Relaxed structures from a DFT study of a neutral Be atom on Al's site in clean AlN(10-10)

They can include metastable forms and reference structures, such as a clean host or a free molecule. Learned potentials proposed many of the starting structures, and made any amorphous part.

A slab (Al79BeH16N80, net moment 1 μB), relaxed in r2SCAN+rVV10 with the first 48 atoms held:
176
Lattice="12.4152 0 0 0 9.9456 0 0 0 25" pbc="T T F"
H 0 4.48 6
H 3.104 4.48 6
H 6.208 4.48 6
H 9.311 4.48 6
H 0 9.453 6
H 3.104 9.453 6
H 6.208 9.453 6
H 9.311 9.453 6
H 0 2.213 6.542
H 3.104 2.213 6.542
H 6.208 2.213 6.542
H 9.311 2.213 6.542
H 0 7.186 6.542
H 3.104 7.186 6.542
H 6.208 7.186 6.542
H 9.311 7.186 6.542
Al 0 0 7.501
Al 3.104 0 7.501
Al 6.208 0 7.501
Al 9.311 0 7.501
N 0 1.898 7.501
N 3.104 1.898 7.501
N 6.208 1.898 7.501
N 9.311 1.898 7.501
Al 0 4.973 7.501
Al 3.104 4.973 7.501
Al 6.208 4.973 7.501
Al 9.311 4.973 7.501
N 0 6.871 7.501
N 3.104 6.871 7.501
N 6.208 6.871 7.501
N 9.311 6.871 7.501
Al 1.552 2.486 8.397
Al 4.656 2.486 8.397
Al 7.76 2.486 8.397
Al 10.863 2.486 8.397
N 1.552 4.385 8.397
N 4.656 4.385 8.397
N 7.76 4.385 8.397
N 10.863 4.385 8.397
Al 1.552 7.459 8.397
Al 4.656 7.459 8.397
Al 7.76 7.459 8.397
Al 10.863 7.459 8.397
N 1.552 9.357 8.397
N 4.656 9.357 8.397
N 7.76 9.357 8.397
N 10.863 9.357 8.397
N 1.55 1.88 10.175
N 4.656 1.88 10.175
N 7.761 1.88 10.175
N 10.863 1.88 10.176
Al 1.55 4.949 10.183
Al 4.656 4.949 10.183
Al 7.761 4.949 10.183
Al 10.863 4.949 10.184
N 1.551 6.853 10.176
N 4.656 6.853 10.176
N 7.761 6.853 10.176
N 10.863 6.853 10.176
Al 1.551 9.922 10.184
Al 4.656 9.922 10.183
Al 7.76 9.922 10.184
Al 10.863 9.922 10.184
Al -0.001 2.47 11.083
Al 3.102 2.47 11.078
Al 6.209 2.47 11.078
Al 9.312 2.47 11.083
N -0.001 4.367 11.09
N 3.103 4.366 11.086
N 6.209 4.366 11.086
N 9.312 4.367 11.09
Al -0.001 7.444 11.082
Al 3.103 7.444 11.079
Al 6.208 7.444 11.079
Al 9.312 7.444 11.082
N 0 9.34 11.09
N 3.103 9.339 11.087
N 6.208 9.339 11.087
N 9.312 9.34 11.09
N 3.102 1.879 12.867
N 6.21 1.879 12.867
N 9.313 1.88 12.875
N 12.414 1.88 12.875
Al 3.102 4.952 12.874
Al 6.209 4.952 12.874
Al 9.314 4.952 12.881
Al 12.413 4.952 12.881
N -0.001 6.852 12.875
N 3.102 6.852 12.871
N 6.209 6.852 12.871
N 9.313 6.852 12.875
Al -0.001 9.926 12.882
Al 3.103 9.925 12.878
Al 6.208 9.925 12.878
Al 9.312 9.926 12.882
Al 1.553 2.468 13.767
Al 4.656 2.469 13.754
Al 7.758 2.468 13.767
Al 10.863 2.471 13.772
N 1.552 4.365 13.772
N 4.656 4.367 13.763
N 7.759 4.365 13.772
N 10.863 4.367 13.781
Al 1.551 7.446 13.764
Al 4.656 7.445 13.759
Al 7.76 7.446 13.764
Al 10.863 7.445 13.769
N 1.552 9.34 13.775
N 4.656 9.337 13.767
N 7.759 9.34 13.775
N 10.863 9.34 13.778
N 4.656 1.873 15.538
N 1.555 1.878 15.563
N 7.756 1.878 15.563
N 10.863 1.88 15.573
Al 1.545 4.944 15.57
Al 4.656 4.946 15.56
Al 7.766 4.944 15.57
Al 10.863 4.944 15.589
N 1.552 6.848 15.563
N 4.656 6.848 15.559
N 7.76 6.848 15.563
N 10.863 6.849 15.569
Al 1.555 9.92 15.582
Al 4.656 9.918 15.572
Al 7.757 9.92 15.582
Al 10.863 9.92 15.583
Al 0.007 2.481 16.431
Al 3.12 2.46 16.431
Al 6.191 2.46 16.431
Al 9.304 2.481 16.431
N 3.109 4.36 16.44
N 6.203 4.36 16.44
Al 0.001 7.454 16.427
Al 3.104 7.461 16.414
Al 6.208 7.461 16.414
Al 9.311 7.454 16.427
N 0.004 4.37 16.468
N 9.307 4.37 16.468
N 0.001 9.34 16.459
N 3.107 9.34 16.456
N 6.204 9.34 16.456
N 9.31 9.34 16.459
N 3.178 1.879 18.248
N 6.134 1.879 18.248
N 0.018 1.863 18.269
N 9.293 1.863 18.269
Al 3.043 4.918 18.273
Al 6.268 4.918 18.273
N 0.007 6.828 18.271
N 3.102 6.806 18.259
N 6.209 6.806 18.259
N 9.305 6.828 18.271
Al 0.006 9.91 18.333
Al 3.131 9.94 18.341
Al 6.18 9.94 18.341
Al 9.306 9.91 18.333
Al 0.002 4.921 18.351
Al 9.309 4.921 18.351
Be 4.656 2.527 18.693
Al 1.611 2.571 18.898
Al 7.7 2.571 18.898
Al 10.863 2.587 18.905
N 4.656 4.198 18.854
Al 1.56 7.586 18.898
Al 4.656 7.571 18.865
Al 7.751 7.586 18.898
Al 10.863 7.572 18.901
N 1.556 4.328 19.116
N 7.755 4.328 19.116
N 10.863 4.339 19.107
N 1.567 9.335 19.088
N 4.656 9.295 19.098
N 7.745 9.335 19.088
N 10.863 9.324 19.093

A slab (Al79BeH16N80, net moment 1 μB), relaxed in r2SCAN+rVV10 with the first 48 atoms held:
176
Lattice="12.4152 0 0 0 9.9456 0 0 0 25" pbc="T T F"
H 0 4.48 6
H 3.104 4.48 6
H 6.208 4.48 6
H 9.311 4.48 6
H 0 9.453 6
H 3.104 9.453 6
H 6.208 9.453 6
H 9.311 9.453 6
H 0 2.213 6.542
H 3.104 2.213 6.542
H 6.208 2.213 6.542
H 9.311 2.213 6.542
H 0 7.186 6.542
H 3.104 7.186 6.542
H 6.208 7.186 6.542
H 9.311 7.186 6.542
Al 0 0 7.501
Al 3.104 0 7.501
Al 6.208 0 7.501
Al 9.311 0 7.501
N 0 1.898 7.501
N 3.104 1.898 7.501
N 6.208 1.898 7.501
N 9.311 1.898 7.501
Al 0 4.973 7.501
Al 3.104 4.973 7.501
Al 6.208 4.973 7.501
Al 9.311 4.973 7.501
N 0 6.871 7.501
N 3.104 6.871 7.501
N 6.208 6.871 7.501
N 9.311 6.871 7.501
Al 1.552 2.486 8.397
Al 4.656 2.486 8.397
Al 7.76 2.486 8.397
Al 10.863 2.486 8.397
N 1.552 4.385 8.397
N 4.656 4.385 8.397
N 7.76 4.385 8.397
N 10.863 4.385 8.397
Al 1.552 7.459 8.397
Al 4.656 7.459 8.397
Al 7.76 7.459 8.397
Al 10.863 7.459 8.397
N 1.552 9.357 8.397
N 4.656 9.357 8.397
N 7.76 9.357 8.397
N 10.863 9.357 8.397
N 1.552 1.88 10.176
N 4.656 1.88 10.176
N 7.759 1.88 10.176
N 10.864 1.88 10.176
Al 1.552 4.948 10.184
Al 4.656 4.948 10.184
Al 7.76 4.949 10.184
Al 10.863 4.949 10.184
N 1.552 6.852 10.175
N 4.656 6.852 10.175
N 7.76 6.853 10.175
N 10.863 6.853 10.175
Al 1.552 9.922 10.184
Al 4.655 9.922 10.184
Al 7.76 9.923 10.183
Al 10.863 9.923 10.183
Al 0 2.471 11.081
Al 3.104 2.469 11.082
Al 6.207 2.471 11.081
Al 9.311 2.472 11.08
N 0 4.367 11.088
N 3.104 4.365 11.089
N 6.208 4.367 11.088
N 9.311 4.368 11.089
Al -0.001 7.443 11.079
Al 3.104 7.442 11.08
Al 6.208 7.443 11.079
Al 9.311 7.444 11.079
N -0.001 9.339 11.087
N 3.104 9.338 11.09
N 6.208 9.339 11.087
N 9.312 9.34 11.087
N 0 1.879 12.874
N 3.104 1.874 12.875
N 6.208 1.88 12.874
N 9.312 1.882 12.872
Al 3.104 4.949 12.88
Al 0 4.952 12.88
Al 6.208 4.952 12.88
Al 9.311 4.955 12.88
N 3.104 6.85 12.871
N 6.21 6.852 12.869
N 9.311 6.854 12.871
N 12.413 6.852 12.87
Al 3.104 9.922 12.882
Al 6.214 9.927 12.876
Al 9.312 9.928 12.877
Al 12.409 9.927 12.876
Al 1.554 2.468 13.768
Al 4.654 2.468 13.768
Al 7.76 2.475 13.765
Al 10.863 2.475 13.765
N 1.552 4.36 13.771
N 4.656 4.36 13.77
N 7.76 4.37 13.775
N 10.863 4.37 13.775
Al 1.55 7.439 13.761
Al 4.658 7.439 13.761
Al 7.761 7.446 13.763
Al 10.862 7.446 13.763
N 1.546 9.337 13.77
N 4.662 9.337 13.769
N 7.762 9.342 13.773
N 10.861 9.342 13.774
N 1.54 6.825 15.548
N 4.668 6.825 15.548
N 1.549 1.878 15.571
N 4.659 1.878 15.571
N 7.761 1.884 15.562
N 10.862 1.884 15.562
Al 1.551 4.924 15.578
Al 4.657 4.924 15.578
Al 7.761 4.952 15.58
Al 10.862 4.952 15.58
N 7.764 6.856 15.561
N 10.859 6.856 15.561
Al 1.516 9.932 15.573
Al 4.693 9.932 15.572
Al 7.767 9.925 15.578
Al 10.856 9.925 15.578
N 3.105 9.248 16.271
Al 6.213 2.496 16.426
Al 9.312 2.492 16.425
Al 12.41 2.496 16.426
Al 3.104 7.38 16.398
Al 0 7.452 16.413
Al 6.208 7.452 16.413
Al 9.311 7.467 16.423
Al 3.104 2.448 16.462
N 3.104 4.349 16.463
N 6.212 4.377 16.462
N 9.311 4.378 16.461
N 12.411 4.377 16.462
N 6.218 9.339 16.451
N 12.405 9.339 16.451
N 9.311 9.352 16.466
N 3.103 6.818 18.231
N 3.104 1.815 18.294
N 6.218 1.877 18.254
N 9.311 1.876 18.268
N 12.404 1.877 18.254
Al 0.014 4.95 18.343
Al 3.104 4.92 18.345
Al 6.193 4.95 18.343
Al 9.311 4.955 18.336
N 0.026 6.861 18.26
N 6.182 6.861 18.259
N 9.311 6.856 18.263
Al 0.021 9.934 18.313
Al 6.187 9.934 18.312
Al 9.312 9.919 18.347
Be 3.103 0.128 18.708
Al 1.594 7.645 18.836
Al 4.613 7.645 18.835
Al 1.559 2.583 18.898
Al 4.648 2.584 18.897
Al 7.759 2.626 18.901
Al 10.864 2.626 18.901
Al 7.746 7.588 18.896
Al 10.877 7.588 18.896
N 1.636 9.402 19.008
N 4.571 9.402 19.005
N 1.552 4.335 19.101
N 4.656 4.335 19.101
N 7.757 4.377 19.099
N 10.866 4.377 19.099
N 7.738 9.339 19.095
N 10.884 9.339 19.095

A slab (Al79BeH16N80, net moment 1 μB), relaxed in r2SCAN+rVV10 with the first 48 atoms held:
176
Lattice="12.4152 0 0 0 9.9456 0 0 0 25" pbc="T T F"
H 0 4.48 6
H 3.104 4.48 6
H 6.208 4.48 6
H 9.311 4.48 6
H 0 9.453 6
H 3.104 9.453 6
H 6.208 9.453 6
H 9.311 9.453 6
H 0 2.213 6.542
H 3.104 2.213 6.542
H 6.208 2.213 6.542
H 9.311 2.213 6.542
H 0 7.186 6.542
H 3.104 7.186 6.542
H 6.208 7.186 6.542
H 9.311 7.186 6.542
Al 0 0 7.501
Al 3.104 0 7.501
Al 6.208 0 7.501
Al 9.311 0 7.501
N 0 1.898 7.501
N 3.104 1.898 7.501
N 6.208 1.898 7.501
N 9.311 1.898 7.501
Al 0 4.973 7.501
Al 3.104 4.973 7.501
Al 6.208 4.973 7.501
Al 9.311 4.973 7.501
N 0 6.871 7.501
N 3.104 6.871 7.501
N 6.208 6.871 7.501
N 9.311 6.871 7.501
Al 1.552 2.486 8.397
Al 4.656 2.486 8.397
Al 7.76 2.486 8.397
Al 10.863 2.486 8.397
N 1.552 4.385 8.397
N 4.656 4.385 8.397
N 7.76 4.385 8.397
N 10.863 4.385 8.397
Al 1.552 7.459 8.397
Al 4.656 7.459 8.397
Al 7.76 7.459 8.397
Al 10.863 7.459 8.397
N 1.552 9.357 8.397
N 4.656 9.357 8.397
N 7.76 9.357 8.397
N 10.863 9.357 8.397
N 1.552 1.88 10.174
N 4.655 1.88 10.174
N 7.758 1.881 10.177
N 10.866 1.881 10.176
Al 1.552 4.949 10.183
Al 4.655 4.949 10.183
Al 7.759 4.949 10.183
Al 10.865 4.949 10.184
N 1.551 6.852 10.175
N 4.656 6.852 10.175
N 7.759 6.853 10.176
N 10.864 6.852 10.176
Al 1.552 9.922 10.184
Al 4.654 9.923 10.184
Al 7.758 9.923 10.184
Al 10.865 9.923 10.184
Al 0.005 2.47 11.085
Al 3.103 2.47 11.081
Al 6.203 2.47 11.084
Al 9.313 2.471 11.077
N 0.001 4.366 11.09
N 3.104 4.367 11.086
N 6.208 4.366 11.087
N 9.312 4.367 11.088
Al 0.001 7.444 11.081
Al 3.103 7.444 11.08
Al 6.206 7.445 11.079
Al 9.312 7.444 11.078
N 0.001 9.34 11.09
N 3.103 9.338 11.088
N 6.206 9.34 11.09
N 9.312 9.339 11.087
N 0.009 1.881 12.877
N 3.103 1.876 12.864
N 6.198 1.882 12.878
N 9.314 1.881 12.869
Al 0.005 4.95 12.881
Al 3.103 4.952 12.876
Al 6.202 4.952 12.875
Al 9.315 4.952 12.876
N 0.001 6.851 12.873
N 3.103 6.852 12.872
N 6.206 6.852 12.872
N 9.312 6.852 12.871
Al 0.006 9.928 12.882
Al 3.102 9.925 12.879
Al 6.2 9.928 12.881
Al 9.314 9.926 12.875
Al 1.57 2.464 13.789
Al 4.633 2.465 13.788
Al 7.757 2.469 13.751
Al 10.87 2.47 13.759
N 1.556 4.364 13.772
N 4.654 4.364 13.766
N 7.758 4.367 13.77
N 10.864 4.367 13.776
Al 1.552 7.443 13.767
Al 4.652 7.446 13.763
Al 7.759 7.446 13.754
Al 10.865 7.445 13.76
N 1.553 9.339 13.781
N 4.652 9.341 13.78
N 7.76 9.339 13.767
N 10.864 9.339 13.771
N 7.76 1.88 15.55
Al 1.572 0.016 15.583
Al 4.625 0.015 15.581
N 1.606 1.908 15.581
N 4.598 1.908 15.587
N 10.871 1.879 15.557
Al 1.559 4.907 15.58
Al 4.635 4.915 15.567
Al 7.769 4.948 15.562
Al 10.869 4.944 15.58
N 1.551 6.822 15.561
N 4.654 6.828 15.559
N 7.757 6.851 15.559
N 10.863 6.85 15.562
Al 7.759 9.921 15.564
Al 10.871 9.921 15.572
Be 3.089 2.507 16.333
Al 0.033 2.473 16.401
Al 6.184 2.467 16.371
Al 9.316 2.481 16.405
N 6.208 4.362 16.449
Al 3.098 7.447 16.396
Al 0.007 7.457 16.41
Al 6.198 7.466 16.391
Al 9.312 7.459 16.412
N 6.2 9.347 16.44
N 3.115 4.305 16.46
N 9.307 4.37 16.463
N 12.413 4.363 16.467
N 0.009 9.344 16.451
N 3.1 9.311 16.45
N 9.31 9.344 16.451
N 3.061 1.83 18.201
N 6.225 1.851 18.22
N 9.31 1.862 18.247
N 12.405 1.855 18.244
Al 3.011 4.941 18.241
Al 9.314 4.931 18.336
Al 12.404 4.927 18.335
Al 6.28 4.963 18.256
N 3.102 6.823 18.258
N 6.202 6.84 18.257
N 9.304 6.829 18.258
N 12.41 6.824 18.254
Al 0 9.904 18.324
Al 3.076 9.912 18.295
Al 6.214 9.901 18.3
Al 9.314 9.909 18.32
Al 4.615 2.472 18.741
Al 1.558 2.595 18.824
Al 7.759 2.594 18.874
Al 10.866 2.596 18.885
N 4.648 4.298 18.894
Al 1.543 7.569 18.892
Al 4.644 7.613 18.854
Al 7.761 7.587 18.89
Al 10.862 7.573 18.89
N 1.544 4.344 19.112
N 7.75 4.345 19.111
N 10.855 4.344 19.109
N 1.545 9.31 19.096
N 7.757 9.333 19.09
N 10.859 9.321 19.091
N 4.65 9.354 19.07

A slab (Al79BeH16N80, net moment 1 μB), relaxed in r2SCAN+rVV10 with the first 48 atoms held:
176
Lattice="12.4152 0 0 0 9.9456 0 0 0 25" pbc="T T F"
H 0 4.48 6
H 3.104 4.48 6
H 6.208 4.48 6
H 9.311 4.48 6
H 0 9.453 6
H 3.104 9.453 6
H 6.208 9.453 6
H 9.311 9.453 6
H 0 2.213 6.542
H 3.104 2.213 6.542
H 6.208 2.213 6.542
H 9.311 2.213 6.542
H 0 7.186 6.542
H 3.104 7.186 6.542
H 6.208 7.186 6.542
H 9.311 7.186 6.542
Al 0 0 7.501
Al 3.104 0 7.501
Al 6.208 0 7.501
Al 9.311 0 7.501
N 0 1.898 7.501
N 3.104 1.898 7.501
N 6.208 1.898 7.501
N 9.311 1.898 7.501
Al 0 4.973 7.501
Al 3.104 4.973 7.501
Al 6.208 4.973 7.501
Al 9.311 4.973 7.501
N 0 6.871 7.501
N 3.104 6.871 7.501
N 6.208 6.871 7.501
N 9.311 6.871 7.501
Al 1.552 2.486 8.397
Al 4.656 2.486 8.397
Al 7.76 2.486 8.397
Al 10.863 2.486 8.397
N 1.552 4.385 8.397
N 4.656 4.385 8.397
N 7.76 4.385 8.397
N 10.863 4.385 8.397
Al 1.552 7.459 8.397
Al 4.656 7.459 8.397
Al 7.76 7.459 8.397
Al 10.863 7.459 8.397
N 1.552 9.357 8.397
N 4.656 9.357 8.397
N 7.76 9.357 8.397
N 10.863 9.357 8.397
N 1.553 1.879 10.174
N 4.656 1.88 10.175
N 7.758 1.879 10.175
N 10.863 1.879 10.175
Al 1.554 4.95 10.183
Al 4.656 4.95 10.183
Al 7.757 4.95 10.183
Al 10.864 4.949 10.182
N 1.555 6.853 10.176
N 4.657 6.853 10.175
N 7.757 6.854 10.177
N 10.863 6.852 10.175
Al 1.556 9.922 10.184
Al 4.657 9.922 10.187
Al 7.752 9.921 10.188
Al 10.862 9.922 10.181
Al 0.001 2.471 11.075
Al 3.105 2.471 11.08
Al 6.206 2.469 11.081
Al 9.31 2.47 11.076
N 0.001 4.366 11.084
N 3.105 4.368 11.088
N 6.207 4.367 11.089
N 9.311 4.365 11.085
Al 0.002 7.444 11.075
Al 3.108 7.443 11.083
Al 6.204 7.446 11.086
Al 9.31 7.443 11.076
N 0.001 9.339 11.082
N 3.108 9.338 11.094
N 6.202 9.342 11.107
N 9.309 9.338 11.085
N 0.001 1.88 12.866
N 3.101 1.877 12.867
N 6.21 1.878 12.87
N 9.311 1.876 12.869
Al 0.004 4.952 12.873
Al 3.112 4.953 12.88
Al 6.2 4.952 12.88
Al 9.311 4.951 12.874
N 0.005 6.85 12.865
N 3.115 6.856 12.876
N 6.2 6.857 12.878
N 9.311 6.85 12.869
Al 0.004 9.926 12.868
Al 3.111 9.924 12.889
Al 6.186 9.927 12.914
Al 9.309 9.922 12.872
Al 10.868 7.442 13.749
Al 4.656 2.445 13.77
Al 1.554 2.473 13.756
Al 7.756 2.47 13.754
Al 10.865 2.471 13.752
N 4.656 4.348 13.773
N 1.554 4.369 13.769
N 7.759 4.363 13.766
N 10.864 4.365 13.765
Al 1.557 7.444 13.756
Al 7.757 7.436 13.759
Al 4.656 7.479 13.785
N 1.548 9.338 13.765
N 7.759 9.332 13.776
N 10.866 9.337 13.758
N 4.646 9.37 13.845
Be 4.383 0.097 15.415
N 4.643 1.802 15.548
N 10.875 6.845 15.547
N 1.548 1.876 15.552
N 7.761 1.871 15.556
N 10.867 1.877 15.552
Al 1.564 4.945 15.572
Al 4.655 4.929 15.571
Al 7.755 4.922 15.571
Al 10.87 4.942 15.565
N 4.668 6.832 15.559
N 7.766 6.826 15.556
N 1.57 6.854 15.556
Al 1.57 9.918 15.566
Al 7.792 9.925 15.56
Al 10.889 9.919 15.553
Al 6.178 2.428 16.398
Al 0.005 2.485 16.407
Al 3.115 2.451 16.406
Al 9.314 2.481 16.402
N 3.109 4.345 16.45
N 0.004 4.37 16.449
N 9.317 4.362 16.447
Al 6.209 7.417 16.412
Al 9.323 7.447 16.39
Al 0.013 7.452 16.403
Al 3.132 7.499 16.388
N 0.012 9.338 16.445
N 9.344 9.335 16.431
N 3.163 9.38 16.404
N 6.202 4.329 16.451
N 6.372 9.28 16.592
N 9.306 1.853 18.247
N 12.412 1.854 18.247
N 0.001 6.827 18.244
N 3.104 6.83 18.226
N 9.319 6.825 18.234
N 3.104 1.852 18.255
N 6.195 1.861 18.275
Al 0.002 4.928 18.321
Al 3.1 4.929 18.311
Al 6.195 4.907 18.319
Al 9.317 4.925 18.314
N 6.19 6.796 18.25
Al 0.004 9.901 18.314
Al 3.118 9.899 18.283
Al 9.336 9.905 18.275
Al 6.149 9.931 18.363
Al 7.748 7.522 18.834
Al 1.552 2.595 18.885
Al 4.638 2.608 18.899
Al 7.757 2.613 18.87
Al 10.864 2.596 18.886
Al 1.558 7.568 18.871
Al 4.646 7.554 18.887
Al 10.869 7.567 18.879
N 7.75 9.294 19.009
N 1.551 4.345 19.087
N 10.863 4.344 19.089
N 4.645 4.353 19.104
N 7.762 4.357 19.085
N 1.562 9.317 19.059
N 4.637 9.3 19.124
N 10.859 9.317 19.087

A slab (Al79BeH16N80, net moment 1 μB), relaxed in r2SCAN+rVV10 with the first 48 atoms held:
176
Lattice="12.4152 0 0 0 9.9456 0 0 0 25" pbc="T T F"
H 0 4.48 6
H 3.104 4.48 6
H 6.208 4.48 6
H 9.311 4.48 6
H 0 9.453 6
H 3.104 9.453 6
H 6.208 9.453 6
H 9.311 9.453 6
H 0 2.213 6.542
H 3.104 2.213 6.542
H 6.208 2.213 6.542
H 9.311 2.213 6.542
H 0 7.186 6.542
H 3.104 7.186 6.542
H 6.208 7.186 6.542
H 9.311 7.186 6.542
Al 0 0 7.501
Al 3.104 0 7.501
Al 6.208 0 7.501
Al 9.311 0 7.501
N 0 1.898 7.501
N 3.104 1.898 7.501
N 6.208 1.898 7.501
N 9.311 1.898 7.501
Al 0 4.973 7.501
Al 3.104 4.973 7.501
Al 6.208 4.973 7.501
Al 9.311 4.973 7.501
N 0 6.871 7.501
N 3.104 6.871 7.501
N 6.208 6.871 7.501
N 9.311 6.871 7.501
Al 1.552 2.486 8.397
Al 4.656 2.486 8.397
Al 7.76 2.486 8.397
Al 10.863 2.486 8.397
N 1.552 4.385 8.397
N 4.656 4.385 8.397
N 7.76 4.385 8.397
N 10.863 4.385 8.397
Al 1.552 7.459 8.397
Al 4.656 7.459 8.397
Al 7.76 7.459 8.397
Al 10.863 7.459 8.397
N 1.552 9.357 8.397
N 4.656 9.357 8.397
N 7.76 9.357 8.397
N 10.863 9.357 8.397
N 1.547 1.878 10.167
N 4.66 1.878 10.167
N 7.76 1.88 10.171
N 10.862 1.88 10.171
Al 1.559 4.946 10.187
Al 4.648 4.946 10.187
Al 7.757 4.95 10.183
Al 10.865 4.95 10.183
N 1.556 6.851 10.171
N 4.651 6.85 10.171
N 7.759 6.852 10.171
N 10.863 6.852 10.171
Al 1.562 9.926 10.214
Al 4.644 9.925 10.213
Al 7.757 9.924 10.185
Al 10.866 9.924 10.185
Al 3.104 2.432 11.097
Al 0.002 2.471 11.074
Al 6.205 2.471 11.074
Al 9.311 2.471 11.074
N 3.104 4.342 11.08
N 0 4.367 11.081
N 6.207 4.366 11.082
N 9.311 4.367 11.082
Al 0.005 7.442 11.073
Al 6.202 7.442 11.073
Al 9.311 7.445 11.072
Al 3.104 7.467 11.092
N 3.104 9.349 11.106
N 6.21 9.334 11.078
N 9.311 9.339 11.079
N 12.412 9.335 11.077
Be 3.101 0.03 12.921
N 3.103 1.822 12.862
N 6.21 1.877 12.86
N 9.311 1.88 12.865
N 12.412 1.877 12.859
Al 3.103 4.934 12.867
Al 0.01 4.951 12.872
Al 6.197 4.95 12.872
Al 9.311 4.955 12.869
N 3.103 6.822 12.857
N 0.009 6.853 12.863
N 6.198 6.852 12.864
N 9.311 6.854 12.863
Al 0.038 9.924 12.868
Al 6.169 9.924 12.868
Al 9.311 9.926 12.867
Al 1.572 2.435 13.732
Al 4.634 2.434 13.733
Al 7.754 2.471 13.744
Al 10.868 2.471 13.744
Al 7.751 7.448 13.741
Al 10.871 7.448 13.741
Al 1.577 7.48 13.728
Al 4.629 7.479 13.728
N 1.606 9.362 13.727
N 4.6 9.361 13.728
N 1.553 4.344 13.761
N 4.654 4.343 13.761
N 7.758 4.368 13.761
N 10.864 4.368 13.761
N 7.749 9.342 13.754
N 10.873 9.342 13.754
N 7.758 1.88 15.549
N 10.863 1.88 15.548
Al 1.553 4.945 15.547
Al 4.652 4.944 15.547
N 1.554 6.851 15.535
N 4.652 6.851 15.534
N 7.757 6.852 15.544
N 10.863 6.852 15.543
Al 1.571 9.922 15.523
Al 4.635 9.922 15.524
Al 7.754 9.922 15.549
Al 10.867 9.922 15.548
N 1.553 1.877 15.551
N 4.653 1.877 15.551
Al 7.757 4.948 15.557
Al 10.864 4.948 15.557
Al 0.004 2.486 16.392
Al 3.103 2.487 16.393
Al 6.202 2.486 16.393
Al 9.311 2.487 16.394
N 0 4.371 16.442
N 3.103 4.372 16.444
N 6.205 4.371 16.442
N 9.311 4.371 16.441
Al 0.006 7.456 16.383
Al 3.103 7.453 16.387
Al 6.199 7.455 16.383
Al 9.311 7.458 16.387
N 0.011 9.344 16.429
N 3.101 9.338 16.445
N 6.198 9.343 16.43
N 9.312 9.345 16.431
N 0 1.862 18.242
N 3.102 1.863 18.246
N 6.206 1.862 18.243
N 9.31 1.86 18.241
N 3.105 6.831 18.235
N 6.203 6.832 18.231
N 9.312 6.831 18.232
N 12.412 6.832 18.231
Al 3.104 4.934 18.306
Al 6.204 4.934 18.305
Al 9.311 4.934 18.306
Al 12.413 4.934 18.304
Al 3.111 9.915 18.301
Al 6.199 9.912 18.298
Al 9.314 9.909 18.289
Al 12.412 9.914 18.294
Al 1.551 2.61 18.872
Al 4.655 2.605 18.877
Al 7.758 2.608 18.871
Al 10.862 2.603 18.875
Al 1.551 7.557 18.864
Al 4.654 7.57 18.868
Al 7.757 7.561 18.861
Al 10.862 7.57 18.865
N 1.55 4.359 19.081
N 4.655 4.354 19.082
N 7.758 4.357 19.078
N 10.862 4.352 19.078
N 1.551 9.314 19.054
N 4.654 9.321 19.076
N 7.759 9.315 19.054
N 10.863 9.322 19.067
